Relaxed crystal structures

PbGeTeS (R3m), relaxed in r2SCAN+rVV10:
{"group": "R3m", "cell": {"a": 4.182, "c": 21.553}, "sites": [["Ge", "3a", 0, 0, 0], ["Pb", "3a", 0, 0, 0.4823], ["Te", "3a", 0, 0, 0.2637], ["S", "3a", 0, 0, 0.7493]]}

PbGeTeSe (Pmn21), relaxed in r2SCAN+rVV10:
{"group": "Pmn2_1", "cell": {"a": 4.257, "b": 11.951, "c": 4.462}, "sites": [["Ge", "2a", 0, 0.8837, 0.1], ["Te", "2a", 0, 0.1097, 0.0066], ["Pb", "2a", 0, 0.3764, 0.4277], ["Se", "2a", 0, 0.6124, 0.4598]]}

PbGeTeSe (Pmn21), relaxed in r2SCAN+rVV10:
{"group": "Pmn2_1", "cell": {"a": 4.244, "b": 12.131, "c": 4.369}, "sites": [["Ge", "2a", 0, 0.8693, 0.1], ["Te", "2a", 0, 0.1167, 0.1723], ["Pb", "2a", 0, 0.3773, 0.1082], ["Se", "2a", 0, 0.6381, 0.1372]]}

PbGeTeSe (Cm), relaxed in r2SCAN+rVV10:
{"group": "Cm", "cell": {"a": 11.907, "b": 4.213, "c": 4.495, "beta": 91.94}, "sites": [["Pb", "2a", 0, 0, 0], ["Ge", "2a", 0.2489, 0, 0.4531], ["Te", "2a", 0.7386, 0, 0.8657], ["Se", "2a", 0.4565, 0, 0.4364]]}
